Relaxed structures: Im-3m Cr(100) on I-42d AgInTe2(001)

5 cells of Cr(100) on 1 of AgInTe2(001), with [02-1] along [100]; the film is strained by −1.5% and −1.5% in the plane and +1.7% along its normal. The learned potential PET-MAD placed the film on the substrate, for up to three pairs of terminations. DFT then relaxed up to 6 Å on each side of the interface, with the rest of the substrate held and the rest of the film rigid, and the same atoms of each slab alone.

The interface (Ag7Cr40In7Te14), relaxed in r2SCAN+rVV10:
68
Lattice="6.4964 0 0 0 6.4964 0 0 0 48" pbc="T T F"
Te 4.595 5.431 7.205
Ag 4.149 3.596 9.069
In 5.988 6.089 9.367
Te 1.646 4.731 10.51
Te 4.761 1.645 10.828
In 0.046 3.262 12.298
Ag 3.062 6.338 12.267
Te 1.624 1.596 13.863
Te 4.872 4.9 13.863
Ag 0 0 15.449
In 3.248 3.248 15.449
Te 4.9 1.624 17.035
Te 1.596 4.872 17.035
In 3.248 0 18.622
Ag 0 3.248 18.622
Te 1.624 1.652 20.208
Te 4.872 4.845 20.208
In 0 0 21.794
Ag 3.248 3.248 21.794
Te 4.845 1.624 23.381
Te 1.652 4.872 23.381
Ag 3.14 0.152 25.024
In 0.015 3.287 24.957
Te 4.576 4.637 26.439
Te 1.226 1.397 26.633
In 3.686 2.261 27.914
Ag 5.503 0.025 28.297
Te 1.661 4.943 28.583
Cr 0.981 0.538 30.295
Cr 6.145 4.373 30.305
Cr 3.603 5.734 30.306
Cr 4.869 1.799 30.395
Cr 2.307 3.077 30.381
Cr 2.931 1.146 31.827
Cr 0.324 2.456 31.819
Cr 4.217 3.752 31.817
Cr 1.621 5.055 31.775
Cr 5.533 6.352 31.787
Cr 0.974 0.505 33.292
Cr 4.875 1.802 33.309
Cr 2.272 3.101 33.308
Cr 6.167 4.402 33.291
Cr 3.576 5.702 33.293
Cr 2.921 1.152 34.788
Cr 0.323 2.452 34.787
Cr 4.221 3.753 34.785
Cr 1.622 5.051 34.77
Cr 5.521 6.349 34.775
Cr 0.972 0.503 36.255
Cr 4.87 1.802 36.255
Cr 2.271 3.102 36.255
Cr 6.169 4.401 36.255
Cr 3.57 5.7 36.255
Cr 2.921 1.153 37.755
Cr 0.322 2.452 37.755
Cr 4.22 3.751 37.755
Cr 1.621 5.051 37.755
Cr 5.519 6.35 37.755
Cr 0.972 0.503 39.256
Cr 4.87 1.802 39.256
Cr 2.271 3.102 39.256
Cr 6.169 4.401 39.256
Cr 3.57 5.7 39.256
Cr 2.921 1.153 40.756
Cr 0.322 2.452 40.756
Cr 4.22 3.751 40.756
Cr 1.621 5.051 40.756
Cr 5.519 6.35 40.756

The strained slab of Im-3m Cr(100) alone (Cr40), relaxed in r2SCAN+rVV10:
40
Lattice="6.4964 0 0 0 6.4964 0 0 0 24" pbc="T T F"
Cr 0.955 0.489 6.776
Cr 4.852 1.788 6.776
Cr 2.254 3.087 6.776
Cr 6.152 4.387 6.776
Cr 3.553 5.686 6.776
Cr 2.904 1.139 8.263
Cr 0.305 2.438 8.263
Cr 4.203 3.737 8.263
Cr 1.604 5.036 8.263
Cr 5.502 6.336 8.263
Cr 0.955 0.489 9.768
Cr 4.852 1.788 9.768
Cr 2.254 3.087 9.768
Cr 6.152 4.387 9.768
Cr 3.553 5.686 9.768
Cr 2.904 1.139 11.26
Cr 0.305 2.438 11.26
Cr 4.203 3.737 11.26
Cr 1.604 5.036 11.26
Cr 5.502 6.336 11.26
Cr 0.955 0.489 12.75
Cr 4.852 1.788 12.75
Cr 2.254 3.087 12.75
Cr 6.152 4.387 12.75
Cr 3.553 5.686 12.75
Cr 2.904 1.139 14.251
Cr 0.305 2.438 14.251
Cr 4.203 3.737 14.251
Cr 1.604 5.036 14.251
Cr 5.502 6.336 14.251
Cr 0.955 0.489 15.751
Cr 4.852 1.788 15.751
Cr 2.254 3.087 15.751
Cr 6.152 4.387 15.751
Cr 3.553 5.686 15.751
Cr 2.904 1.139 17.251
Cr 0.305 2.438 17.251
Cr 4.203 3.737 17.251
Cr 1.604 5.036 17.251
Cr 5.502 6.336 17.251
